Relaxed structures: K(110) on LiF(110) (rock salt structure)

The metal film is strained to fit the substrate, and the learned potential PET-MAD placed it. DFT then relaxed the substrate's upper half and the film's two nearest planes, with the rest of the film rigid.

The interface (66 F, 24 K and 66 Li atoms), relaxed in r2SCAN+rVV10:
156
Lattice="-8.4285 -3.9732 0 5.619 -11.9197 0 0 0 31.8946" pbc="T T F"
F -2.813 -13.905 5.5
F -0.003 -13.905 5.5
F -2.813 -9.932 5.5
F -0.003 -9.932 5.5
F 2.806 -9.932 5.5
F -5.622 -5.959 5.5
F -2.813 -5.959 5.5
F -0.003 -5.959 5.5
F 2.806 -5.959 5.5
F -2.813 -1.986 5.5
F -0.003 -1.986 5.5
Li -2.81 -11.926 5.62
Li -0.001 -11.926 5.62
Li 2.809 -11.926 5.62
Li -5.62 -7.953 5.62
Li -2.81 -7.953 5.62
Li -0.001 -7.953 5.62
Li 2.809 -7.953 5.62
Li -5.62 -3.98 5.62
Li -2.81 -3.98 5.62
Li -0.001 -3.98 5.62
Li -0.001 -0.006 5.62
Li -1.409 -13.909 6.802
Li -4.218 -9.935 6.802
Li -1.409 -9.935 6.802
Li 1.401 -9.935 6.802
Li 4.21 -9.935 6.802
Li -7.028 -5.962 6.802
Li -4.218 -5.962 6.802
Li -1.409 -5.962 6.802
Li 1.401 -5.962 6.802
Li -4.218 -1.989 6.802
Li -1.409 -1.989 6.802
F -4.217 -11.918 6.854
F -1.407 -11.918 6.854
F 1.402 -11.918 6.854
F 4.212 -11.919 6.854
F -4.217 -7.945 6.854
F -1.407 -7.945 6.854
F 1.402 -7.945 6.854
F -7.026 -3.972 6.854
F -4.217 -3.972 6.854
F -1.407 -3.972 6.854
F 1.402 -3.972 6.854
F -2.809 -13.906 8.313
F 0 -13.906 8.313
Li -2.81 -11.92 8.313
Li 0 -11.92 8.313
Li 2.81 -11.92 8.313
F -2.81 -9.933 8.313
F 0 -9.933 8.313
F 2.81 -9.933 8.313
Li -5.619 -7.947 8.313
Li -2.81 -7.947 8.313
Li 0 -7.947 8.313
Li 2.81 -7.947 8.313
F -5.619 -5.96 8.313
F -2.81 -5.96 8.313
F 0 -5.96 8.313
F 2.81 -5.96 8.313
Li -5.619 -3.973 8.313
Li -2.81 -3.973 8.313
Li 0 -3.973 8.313
F -2.81 -1.987 8.313
F 0 -1.987 8.313
Li 0 0 8.313
Li -1.407 -13.901 9.663
F -4.215 -11.921 9.703
F -1.407 -11.918 9.707
F 1.404 -11.92 9.701
F 4.212 -11.921 9.702
Li -4.213 -9.933 9.664
Li -1.405 -9.937 9.663
Li 1.407 -9.934 9.668
Li 4.214 -9.934 9.67
F -4.212 -7.944 9.695
F -1.405 -7.948 9.694
F 1.408 -7.948 9.7
Li -7.024 -5.96 9.655
Li -4.215 -5.958 9.652
Li -1.405 -5.96 9.653
Li 1.408 -5.962 9.653
F -7.026 -3.971 9.696
F -4.22 -3.973 9.692
F -1.404 -3.973 9.691
F 1.403 -3.976 9.691
Li -4.216 -1.986 9.661
Li -1.406 -1.986 9.653
F -2.817 -13.91 11.145
F -0.01 -13.902 11.13
F -5.61 -9.919 11.125
F -2.812 -9.929 11.133
F 0.001 -9.928 11.143
F 2.81 -9.94 11.148
F -5.628 -5.968 11.112
F 0.001 -5.966 11.11
F -2.812 -5.944 11.111
Li 0.001 -3.98 11.144
F -2.815 -2.006 11.126
F 0.002 -1.988 11.113
Li -2.818 -11.911 11.209
Li 0.005 -11.922 11.203
Li 2.811 -11.927 11.176
Li 2.815 -7.953 11.174
Li -5.616 -7.943 11.193
Li -2.814 -7.936 11.155
Li 0.003 -7.942 11.195
Li -5.626 -3.972 11.153
Li -2.814 -3.976 11.192
Li -0.002 -0.008 11.201
Li 1.405 -5.953 12.337
Li -4.223 -5.938 12.341
Li -1.398 -2.023 12.344
Li -1.417 -13.916 12.376
Li 1.389 -9.96 12.4
Li -4.212 -9.921 12.39
Li -1.404 -9.879 12.374
Li 4.228 -9.936 12.407
Li -7.028 -5.97 12.359
Li -1.405 -5.962 12.352
Li -4.225 -2.003 12.379
F 4.196 -11.961 12.508
F -4.249 -11.911 12.51
F -1.411 -11.906 12.524
F 1.429 -11.943 12.503
F -4.192 -7.91 12.496
F -1.442 -7.918 12.482
F 1.423 -7.925 12.498
F -6.997 -3.987 12.492
F -4.251 -3.987 12.485
F -1.37 -3.985 12.486
F 1.373 -3.982 12.487
K 2.598 -7.869 14.929
K 0.075 -4.046 14.936
K 3.065 -12.156 14.975
K -2.991 -7.773 14.964
K -5.739 -4.025 14.954
K -1.413 -11.806 15.216
K 0.135 -7.9 18.628
K -2.734 -4.29 18.604
K 3.956 -10.769 18.841
K -4.07 -9.812 18.816
K -6.953 -6.26 18.803
K -0.221 -12.98 19.026
K -4.304 -12.302 22.561
K -0.089 -10.315 22.561
K -3.367 -7.004 22.561
K 0.847 -5.017 22.561
K -6.645 -3.693 22.561
K -2.431 -1.706 22.561
K -0.558 -12.964 26.31
K 3.657 -10.977 26.31
K -3.835 -9.653 26.31
K 0.379 -7.666 26.31
K -7.113 -6.342 26.31
K -2.899 -4.355 26.31

The strained film alone (24 K atoms), relaxed in r2SCAN+rVV10:
24
Lattice="-8.4285 -3.9732 0 5.619 -11.9197 0 0 0 31.8946" pbc="T T F"
K 2.424 -8.173 14.894
K 3.243 -12.712 15.037
K 0.281 -4.317 15.034
K -1.389 -11.41 15.078
K -3.264 -7.415 15.074
K -5.999 -3.878 15.113
K 0.109 -7.878 18.714
K -2.72 -4.291 18.67
K 4.053 -10.711 18.775
K -4.081 -9.843 18.791
K -0.144 -12.904 18.942
K -6.945 -6.272 18.872
K -4.304 -12.302 22.561
K -0.089 -10.315 22.561
K -3.367 -7.004 22.561
K 0.847 -5.017 22.561
K -6.645 -3.693 22.561
K -2.431 -1.706 22.561
K -0.558 -12.964 26.31
K 3.657 -10.977 26.31
K -3.835 -9.653 26.31
K 0.379 -7.666 26.31
K -7.113 -6.342 26.31
K -2.899 -4.355 26.31

The substrate's slab alone (66 F and 66 Li atoms), relaxed in r2SCAN+rVV10:
132
Lattice="-8.4285 -3.9732 0 5.619 -11.9197 0 0 0 31.8946" pbc="T T F"
F -2.813 -13.905 5.5
F -0.003 -13.905 5.5
F -2.813 -9.932 5.5
F -0.003 -9.932 5.5
F 2.806 -9.932 5.5
F -5.622 -5.959 5.5
F -2.813 -5.959 5.5
F -0.003 -5.959 5.5
F 2.806 -5.959 5.5
F -2.813 -1.986 5.5
F -0.003 -1.986 5.5
Li -2.81 -11.926 5.62
Li -0.001 -11.926 5.62
Li 2.809 -11.926 5.62
Li -5.62 -7.953 5.62
Li -2.81 -7.953 5.62
Li -0.001 -7.953 5.62
Li 2.809 -7.953 5.62
Li -5.62 -3.98 5.62
Li -2.81 -3.98 5.62
Li -0.001 -3.98 5.62
Li -0.001 -0.006 5.62
Li -1.409 -13.909 6.802
Li -4.218 -9.935 6.802
Li -1.409 -9.935 6.802
Li 1.401 -9.935 6.802
Li 4.21 -9.935 6.802
Li -7.028 -5.962 6.802
Li -4.218 -5.962 6.802
Li -1.409 -5.962 6.802
Li 1.401 -5.962 6.802
Li -4.218 -1.989 6.802
Li -1.409 -1.989 6.802
F -4.217 -11.918 6.854
F -1.407 -11.918 6.854
F 1.402 -11.918 6.854
F 4.212 -11.919 6.854
F -4.217 -7.945 6.854
F -1.407 -7.945 6.854
F 1.402 -7.945 6.854
F -7.026 -3.972 6.854
F -4.217 -3.972 6.854
F -1.407 -3.972 6.854
F 1.402 -3.972 6.854
F -2.809 -13.906 8.313
F 0 -13.906 8.313
Li -2.81 -11.92 8.313
Li 0 -11.92 8.313
Li 2.81 -11.92 8.313
F -2.81 -9.933 8.313
F 0 -9.933 8.313
F 2.81 -9.933 8.313
Li -5.619 -7.947 8.313
Li -2.81 -7.947 8.313
Li 0 -7.947 8.313
Li 2.81 -7.947 8.313
F -5.619 -5.96 8.313
F -2.81 -5.96 8.313
F 0 -5.96 8.313
F 2.81 -5.96 8.313
Li -5.619 -3.973 8.313
Li -2.81 -3.973 8.313
Li 0 -3.973 8.313
F -2.81 -1.987 8.313
F 0 -1.987 8.313
Li 0 0 8.313
Li -1.406 -13.906 9.657
F -4.216 -11.92 9.681
F -1.406 -11.92 9.681
F 1.403 -11.92 9.681
F 4.213 -11.92 9.681
Li -4.216 -9.933 9.657
Li -1.407 -9.933 9.657
Li 1.403 -9.933 9.657
Li 4.213 -9.933 9.657
F -4.216 -7.947 9.681
F -1.406 -7.947 9.681
F 1.403 -7.947 9.681
Li -7.026 -5.96 9.657
Li -4.216 -5.96 9.657
Li -1.407 -5.96 9.657
Li 1.403 -5.96 9.657
F -7.025 -3.973 9.681
F -4.216 -3.973 9.681
F -1.406 -3.973 9.681
F 1.403 -3.973 9.681
Li -4.216 -1.987 9.657
Li -1.407 -1.987 9.657
F -2.812 -13.907 11.12
F -0.003 -13.907 11.12
F -2.812 -9.933 11.12
F -0.003 -9.933 11.12
F 2.807 -9.933 11.12
F -5.622 -5.96 11.12
F -2.812 -5.96 11.12
F -0.003 -5.96 11.12
F 2.807 -5.96 11.12
F -2.812 -1.987 11.12
F -0.003 -1.987 11.12
Li -2.812 -11.92 11.184
Li -0.003 -11.92 11.184
Li 2.807 -11.92 11.184
Li -5.622 -7.947 11.184
Li -2.812 -7.947 11.184
Li -0.003 -7.947 11.184
Li 2.807 -7.947 11.184
Li -5.622 -3.974 11.184
Li -2.812 -3.974 11.184
Li -0.003 -3.974 11.184
Li -0.003 0 11.184
Li -1.408 -13.907 12.353
Li -4.217 -9.934 12.353
Li -1.408 -9.934 12.353
Li 1.402 -9.934 12.353
Li 4.211 -9.934 12.353
Li -7.027 -5.961 12.353
Li -4.217 -5.96 12.353
Li -1.408 -5.96 12.353
Li 1.402 -5.96 12.353
Li -4.217 -1.987 12.353
Li -1.408 -1.987 12.353
F -4.218 -11.92 12.468
F -1.408 -11.92 12.468
F 1.401 -11.92 12.468
F 4.211 -11.92 12.469
F -4.218 -7.947 12.468
F -1.408 -7.947 12.468
F 1.401 -7.947 12.469
F -7.027 -3.974 12.468
F -4.218 -3.974 12.469
F -1.408 -3.974 12.468
F 1.401 -3.974 12.468

The strained film alone (24 K atoms), relaxed in r2SCAN+rVV10:
24
Lattice="-8.4285 -3.9732 0 5.619 -11.9197 0 0 0 31.8946" pbc="T T F"
K -0.487 -10.546 14.832
K 3.728 -8.559 14.832
K -3.764 -7.235 14.832
K 0.45 -5.248 14.832
K -7.042 -3.924 14.832
K -2.828 -1.937 14.832
K -0.955 -13.195 18.581
K 3.259 -11.208 18.581
K -4.233 -9.884 18.581
K -0.019 -7.897 18.581
K -3.296 -4.586 18.581
K 0.918 -2.599 18.581
K -0.487 -10.546 22.329
K 3.728 -8.559 22.329
K -3.764 -7.235 22.329
K 0.45 -5.248 22.329
K -7.042 -3.924 22.329
K -2.828 -1.937 22.329
K -0.955 -13.195 26.078
K 3.259 -11.208 26.078
K -4.233 -9.884 26.078
K -0.019 -7.897 26.078
K -3.296 -4.586 26.078
K 0.918 -2.599 26.078
